Relaxed surfaces of Ti8GeSi7 (P-1)

Miller indices refer to the conventional cell with roughly a = 8.3 Å, b = 8.3 Å, c = 8.9 Å, alpha = 110.1°, beta = 110.0°, gamma = 105.4°. A slab's termination, or an adsorbate's site, needn't be the most stable one. Unless it was free, the lattice is the bulk crystal's, which may come from another functional.

A (1-11) slab (4 Ge, 28 Si and 32 Ti atoms), relaxed in RPBE:
64
Lattice="9.8982 0 0 -0.0043 10.1164 0 0 0 22.8916" pbc="T T F"
Ge 8.164 0.793 7.155
Si 3.233 6.825 7.222
Si 3.232 1.777 7.252
Si 8.184 5.829 7.264
Ti 5.615 0.624 7.686
Ti 0.702 1.919 7.677
Ti 5.642 5.682 7.682
Ti 0.694 6.971 7.686
Si 5.032 3.216 7.924
Si 0.086 4.387 7.929
Si 5.032 8.267 7.911
Si 0.09 9.436 7.931
Ti 7.64 3.226 8.109
Ti 2.698 4.412 8.092
Ti 7.645 8.239 8.101
Ti 2.695 9.469 8.055
Si 1.008 0.685 9.843
Si 5.978 1.878 9.844
Si 5.977 6.931 9.848
Ti 8.31 0.656 9.939
Ti 3.373 1.885 9.939
Si 1.021 5.726 9.855
Ti 8.312 5.712 9.949
Ti 3.379 6.888 9.877
Ti 0.432 3.162 10.419
Ti 5.388 4.435 10.415
Ti 0.412 8.209 10.413
Ti 5.425 9.508 10.41
Si 2.781 4.275 10.63
Si 7.741 8.353 10.643
Ge 2.812 9.303 10.628
Si 7.737 3.297 10.65
Si 8.698 1.771 12.241
Si 8.69 6.832 12.249
Si 3.756 0.793 12.262
Ge 3.721 5.881 12.264
Ti 1.15 0.633 12.477
Ti 6.106 1.906 12.473
Ti 1.108 5.676 12.482
Ti 6.121 6.976 12.479
Ti 8.119 9.472 12.943
Si 0.559 3.19 13.048
Ti 3.165 3.183 12.953
Si 5.529 4.383 13.049
Ti 8.126 4.412 12.952
Si 0.555 8.253 13.044
Ti 3.154 8.296 13.015
Si 5.511 9.458 13.036
Ti 3.839 0.656 14.799
Ti 8.795 1.841 14.783
Ti 3.838 5.716 14.837
Ti 8.786 6.946 14.791
Si 6.451 0.68 14.963
Si 1.505 1.852 14.968
Si 6.443 5.748 14.961
Si 1.501 6.917 14.98
Ti 5.835 3.148 15.214
Ti 0.922 4.444 15.206
Ti 5.839 8.213 15.206
Ti 0.891 9.503 15.21
Si 3.305 3.291 15.639
Si 8.247 9.356 15.627
Ge 8.271 4.275 15.737
Si 3.3 8.359 15.67

A (1-11) slab with H added as an adsorbate (4 Ge, 1 H, 28 Si and 32 Ti atoms), relaxed in RPBE with the first 32 atoms held:
65
Lattice="9.8982 0 0 -0.0043 10.1164 0 0 0 22.8916" pbc="T T F"
Ge 8.164 0.793 5.905
Si 3.232 1.777 6.002
Si 8.184 5.829 6.014
Si 3.233 6.825 5.972
Ti 5.615 0.624 6.436
Ti 0.702 1.919 6.427
Ti 5.642 5.682 6.432
Ti 0.694 6.971 6.436
Si 5.032 3.216 6.674
Si 0.086 4.387 6.679
Si 5.032 8.267 6.661
Si 0.09 9.436 6.681
Ti 2.698 4.412 6.842
Ti 2.695 9.469 6.805
Ti 7.64 3.226 6.859
Ti 7.645 8.239 6.851
Si 1.008 0.685 8.593
Si 5.978 1.878 8.594
Si 1.021 5.726 8.605
Ti 3.379 6.888 8.627
Si 5.977 6.931 8.598
Ti 8.31 0.656 8.689
Ti 3.373 1.885 8.689
Ti 8.312 5.712 8.699
Ti 0.432 3.162 9.169
Ti 5.388 4.435 9.165
Ti 0.412 8.209 9.163
Ti 5.425 9.508 9.16
Si 7.737 3.297 9.4
Si 2.781 4.275 9.38
Si 7.741 8.353 9.393
Ge 2.812 9.303 9.378
Si 3.765 0.788 11.006
Si 8.704 1.774 10.99
Ge 3.728 5.879 11.012
Si 8.698 6.835 10.999
Ti 1.152 0.639 11.226
Ti 6.111 1.903 11.223
Ti 1.117 5.681 11.235
Ti 6.122 6.976 11.231
Ti 3.17 3.176 11.695
Ti 8.134 4.41 11.697
Ti 8.127 9.473 11.69
Si 0.568 3.193 11.797
Si 5.537 4.382 11.79
Si 0.566 8.257 11.793
Ti 3.163 8.293 11.761
Si 5.519 9.458 11.792
Ti 3.867 0.689 13.543
Ti 8.801 1.84 13.532
Ti 8.8 6.951 13.541
Ti 3.874 5.733 13.593
Si 6.455 0.69 13.71
Si 1.511 1.857 13.721
Si 6.48 5.738 13.674
Si 1.506 6.914 13.737
Ti 5.837 3.157 13.965
Ti 0.924 4.445 13.957
Ti 5.797 8.204 13.971
Ti 0.848 9.511 13.96
Si 3.308 3.311 14.383
Si 3.228 8.48 14.384
Si 8.222 9.35 14.375
Ge 8.277 4.27 14.493
H 4.387 7.178 14.852

A (1-11) slab with H added as an adsorbate (4 Ge, 1 H, 28 Si and 32 Ti atoms), relaxed in RPBE with the first 32 atoms held:
65
Lattice="9.8982 0 0 -0.0043 10.1164 0 0 0 22.8916" pbc="T T F"
Ge 8.164 0.793 5.905
Si 3.232 1.777 6.002
Si 8.184 5.829 6.014
Si 3.233 6.825 5.972
Ti 5.615 0.624 6.436
Ti 0.702 1.919 6.427
Ti 5.642 5.682 6.432
Ti 0.694 6.971 6.436
Si 5.032 3.216 6.674
Si 0.086 4.387 6.679
Si 5.032 8.267 6.661
Si 0.09 9.436 6.681
Ti 2.698 4.412 6.842
Ti 2.695 9.469 6.805
Ti 7.64 3.226 6.859
Ti 7.645 8.239 6.851
Si 1.008 0.685 8.593
Si 5.978 1.878 8.594
Si 1.021 5.726 8.605
Ti 3.379 6.888 8.627
Si 5.977 6.931 8.598
Ti 8.31 0.656 8.689
Ti 3.373 1.885 8.689
Ti 8.312 5.712 8.699
Ti 0.432 3.162 9.169
Ti 5.388 4.435 9.165
Ti 0.412 8.209 9.163
Ti 5.425 9.508 9.16
Si 7.737 3.297 9.4
Si 2.781 4.275 9.38
Si 7.741 8.353 9.393
Ge 2.812 9.303 9.378
Si 3.766 0.79 11.008
Si 8.708 1.776 10.991
Ge 3.742 5.872 11.022
Si 8.701 6.831 10.994
Ti 1.16 0.647 11.22
Ti 6.117 1.898 11.221
Ti 1.136 5.691 11.244
Ti 6.132 6.974 11.229
Ti 3.172 3.179 11.698
Ti 8.135 4.41 11.702
Ti 8.12 9.475 11.691
Si 0.57 3.2 11.805
Si 5.541 4.37 11.795
Si 0.557 8.28 11.767
Ti 3.156 8.29 11.767
Si 5.517 9.452 11.783
Ti 3.849 0.637 13.543
Ti 8.796 1.837 13.536
Ti 8.8 6.95 13.533
Ti 3.833 5.681 13.625
Si 6.457 0.673 13.71
Si 1.507 1.849 13.715
Si 6.462 5.741 13.701
Si 1.481 6.972 13.671
Ti 5.846 8.206 13.947
Ti 5.868 3.146 13.961
Ti 0.987 4.455 13.958
Ti 0.898 9.501 13.954
Si 3.349 3.211 14.37
Si 3.303 8.366 14.429
Si 8.254 9.354 14.378
Ge 8.308 4.281 14.484
H 2.271 5.632 14.718

A (1-11) slab with N added as an adsorbate (4 Ge, 1 N, 28 Si and 32 Ti atoms), relaxed in RPBE with the first 32 atoms held:
65
Lattice="9.8982 0 0 -0.0043 10.1164 0 0 0 22.8916" pbc="T T F"
Ge 8.164 0.793 5.905
Si 3.232 1.777 6.002
Si 8.184 5.829 6.014
Si 3.233 6.825 5.972
Ti 5.615 0.624 6.436
Ti 0.702 1.919 6.427
Ti 5.642 5.682 6.432
Ti 0.694 6.971 6.436
Si 5.032 3.216 6.674
Si 0.086 4.387 6.679
Si 5.032 8.267 6.661
Si 0.09 9.436 6.681
Ti 2.698 4.412 6.842
Ti 2.695 9.469 6.805
Ti 7.64 3.226 6.859
Ti 7.645 8.239 6.851
Si 1.008 0.685 8.593
Si 5.978 1.878 8.594
Si 1.021 5.726 8.605
Ti 3.379 6.888 8.627
Si 5.977 6.931 8.598
Ti 8.31 0.656 8.689
Ti 3.373 1.885 8.689
Ti 8.312 5.712 8.699
Ti 0.432 3.162 9.169
Ti 5.388 4.435 9.165
Ti 0.412 8.209 9.163
Ti 5.425 9.508 9.16
Si 7.737 3.297 9.4
Si 2.781 4.275 9.38
Si 7.741 8.353 9.393
Ge 2.812 9.303 9.378
Si 3.768 0.788 11.002
Si 8.704 1.767 10.991
Si 8.686 6.835 10.997
Ge 3.712 5.878 11.062
Ti 1.154 0.64 11.227
Ti 6.117 1.888 11.217
Ti 1.104 5.674 11.223
Ti 6.108 6.977 11.216
Ti 3.168 3.168 11.702
Ti 8.126 4.4 11.691
Ti 8.115 9.469 11.698
Si 0.566 3.193 11.801
Si 5.528 4.361 11.771
Si 0.555 8.262 11.788
Ti 3.145 8.308 11.761
Si 5.513 9.446 11.807
Ti 3.851 0.696 13.527
Ti 8.798 1.833 13.534
Ti 8.789 6.951 13.534
Si 6.533 5.686 13.574
Si 6.458 0.677 13.719
Si 1.509 1.86 13.724
Ti 3.89 5.813 13.736
Si 1.455 6.922 13.673
Ti 5.839 3.144 13.954
Ti 0.921 4.452 13.962
Ti 5.783 8.165 14.046
Ti 0.86 9.507 13.977
Si 3.309 3.306 14.395
Si 8.242 9.346 14.404
Ge 8.283 4.257 14.504
Si 3.178 8.481 14.479
N 4.374 7.256 15.003

A (1-11) slab with N added as an adsorbate (4 Ge, 1 N, 28 Si and 32 Ti atoms), relaxed in RPBE with the first 32 atoms held:
65
Lattice="9.8982 0 0 -0.0043 10.1164 0 0 0 22.8916" pbc="T T F"
Ge 8.164 0.793 5.905
Si 3.232 1.777 6.002
Si 8.184 5.829 6.014
Si 3.233 6.825 5.972
Ti 5.615 0.624 6.436
Ti 0.702 1.919 6.427
Ti 5.642 5.682 6.432
Ti 0.694 6.971 6.436
Si 5.032 3.216 6.674
Si 0.086 4.387 6.679
Si 5.032 8.267 6.661
Si 0.09 9.436 6.681
Ti 2.698 4.412 6.842
Ti 2.695 9.469 6.805
Ti 7.64 3.226 6.859
Ti 7.645 8.239 6.851
Si 1.008 0.685 8.593
Si 5.978 1.878 8.594
Si 1.021 5.726 8.605
Ti 3.379 6.888 8.627
Si 5.977 6.931 8.598
Ti 8.31 0.656 8.689
Ti 3.373 1.885 8.689
Ti 8.312 5.712 8.699
Ti 0.432 3.162 9.169
Ti 5.388 4.435 9.165
Ti 0.412 8.209 9.163
Ti 5.425 9.508 9.16
Si 7.737 3.297 9.4
Si 2.781 4.275 9.38
Si 7.741 8.353 9.393
Ge 2.812 9.303 9.378
Si 3.765 0.797 11.01
Si 8.708 1.776 10.983
Ge 3.716 5.882 11.013
Si 8.682 6.829 11.038
Ti 1.16 0.645 11.224
Ti 6.109 1.903 11.223
Ti 1.096 5.675 11.224
Ti 6.118 6.977 11.225
Ti 3.161 3.186 11.707
Ti 8.112 4.397 11.701
Ti 8.125 9.487 11.692
Si 0.562 3.201 11.814
Si 5.526 4.379 11.793
Si 0.554 8.27 11.772
Ti 3.159 8.313 11.751
Si 5.521 9.458 11.788
Ti 3.846 0.666 13.548
Ti 8.821 1.803 13.514
Ti 3.836 5.713 13.583
Si 1.587 6.982 13.601
Si 6.459 0.68 13.715
Si 1.516 1.846 13.722
Si 6.399 5.746 13.668
Ti 8.833 6.855 13.687
Ti 5.78 3.145 13.976
Ti 0.845 4.487 14.039
Ti 5.837 8.212 13.961
Ti 0.896 9.505 13.952
Si 3.286 3.301 14.419
Si 3.316 8.378 14.428
Si 8.253 9.347 14.386
Ge 8.12 4.116 14.588
N 9.435 5.513 14.983

A (1-11) slab with N added as an adsorbate (4 Ge, 1 N, 28 Si and 32 Ti atoms), relaxed in r2SCAN with the first 32 atoms held:
65
Lattice="9.784 0 0 -0.0033 10.0081 0 0 0 22.7963" pbc="T T F"
Ge 8.077 0.78 5.929
Si 3.2 1.758 6
Si 8.095 5.765 6.011
Si 3.201 6.754 5.974
Ti 5.558 0.613 6.424
Ti 0.696 1.902 6.417
Ti 5.58 5.616 6.42
Ti 0.688 6.901 6.426
Si 4.978 3.177 6.671
Si 0.089 4.344 6.677
Si 4.979 8.175 6.659
Si 0.094 9.339 6.676
Ti 7.557 3.188 6.845
Ti 2.671 4.364 6.832
Ti 7.562 8.152 6.839
Ti 2.669 9.367 6.797
Si 1.004 0.674 8.563
Si 5.915 1.859 8.563
Si 1.017 5.663 8.574
Ti 3.344 6.821 8.6
Si 5.916 6.86 8.565
Ti 8.218 0.647 8.66
Ti 3.338 1.867 8.656
Ti 8.22 5.649 8.664
Ti 0.437 3.126 9.132
Ti 5.335 4.389 9.127
Ti 0.419 8.12 9.128
Ti 5.369 9.407 9.122
Si 2.756 4.235 9.345
Ge 2.785 9.212 9.342
Si 7.655 3.257 9.361
Si 7.658 8.259 9.356
Si 3.733 0.774 10.941
Si 8.614 1.752 10.935
Si 8.596 6.764 10.939
Ge 3.681 5.806 11.001
Ti 1.147 0.631 11.17
Ti 6.054 1.868 11.157
Ti 1.103 5.613 11.165
Ti 6.042 6.902 11.156
Ti 3.144 3.13 11.64
Ti 8.044 4.352 11.625
Ti 8.034 9.368 11.638
Si 0.57 3.157 11.737
Si 5.472 4.316 11.706
Si 0.558 8.17 11.724
Ti 3.121 8.213 11.692
Si 5.458 9.347 11.742
Ti 3.82 0.687 13.442
Ti 8.708 1.818 13.451
Si 6.472 5.622 13.482
Ti 8.704 6.874 13.453
Si 6.397 0.668 13.628
Si 1.505 1.844 13.631
Ti 3.858 5.745 13.644
Si 1.454 6.851 13.582
Ti 5.789 3.108 13.869
Ti 0.921 4.409 13.88
Ti 0.87 9.407 13.892
Ti 5.738 8.075 13.955
Si 3.284 3.269 14.302
Si 8.162 9.248 14.312
Ge 8.198 4.215 14.385
Si 3.161 8.387 14.386
N 4.339 7.174 14.895

A (1-11) slab with N added as an adsorbate (4 Ge, 1 N, 28 Si and 32 Ti atoms), relaxed in r2SCAN with the first 32 atoms held:
65
Lattice="9.784 0 0 -0.0033 10.0081 0 0 0 22.7963" pbc="T T F"
Ge 8.077 0.78 5.929
Si 3.2 1.758 6
Si 8.095 5.765 6.011
Si 3.201 6.754 5.974
Ti 5.558 0.613 6.424
Ti 0.696 1.902 6.417
Ti 5.58 5.616 6.42
Ti 0.688 6.901 6.426
Si 4.978 3.177 6.671
Si 0.089 4.344 6.677
Si 4.979 8.175 6.659
Si 0.094 9.339 6.676
Ti 7.557 3.188 6.845
Ti 2.671 4.364 6.832
Ti 7.562 8.152 6.839
Ti 2.669 9.367 6.797
Si 1.004 0.674 8.563
Si 5.915 1.859 8.563
Si 1.017 5.663 8.574
Ti 3.344 6.821 8.6
Si 5.916 6.86 8.565
Ti 8.218 0.647 8.66
Ti 3.338 1.867 8.656
Ti 8.22 5.649 8.664
Ti 0.437 3.126 9.132
Ti 5.335 4.389 9.127
Ti 0.419 8.12 9.128
Ti 5.369 9.407 9.122
Si 2.756 4.235 9.345
Ge 2.785 9.212 9.342
Si 7.655 3.257 9.361
Si 7.658 8.259 9.356
Si 8.617 1.76 10.927
Si 3.73 0.782 10.95
Ge 3.684 5.81 10.954
Si 8.592 6.759 10.977
Ti 1.154 0.635 11.165
Ti 6.045 1.883 11.164
Ti 1.093 5.612 11.166
Ti 6.053 6.902 11.165
Ti 3.137 3.148 11.645
Ti 8.03 4.351 11.633
Ti 8.044 9.386 11.631
Si 0.565 3.163 11.748
Si 5.471 4.334 11.727
Si 0.556 8.177 11.709
Ti 3.134 8.219 11.682
Si 5.466 9.358 11.723
Ti 8.73 1.786 13.433
Ti 3.814 0.657 13.463
Ti 3.806 5.65 13.496
Si 1.582 6.908 13.509
Si 6.397 0.668 13.621
Si 1.51 1.828 13.63
Si 6.338 5.682 13.577
Ti 8.742 6.784 13.598
Ti 5.732 3.108 13.89
Ti 0.85 4.44 13.949
Ti 5.784 8.119 13.876
Ti 0.901 9.405 13.869
Si 3.262 3.263 14.325
Si 3.288 8.284 14.332
Si 8.169 9.247 14.294
Ge 8.042 4.079 14.462
N 9.328 5.444 14.876
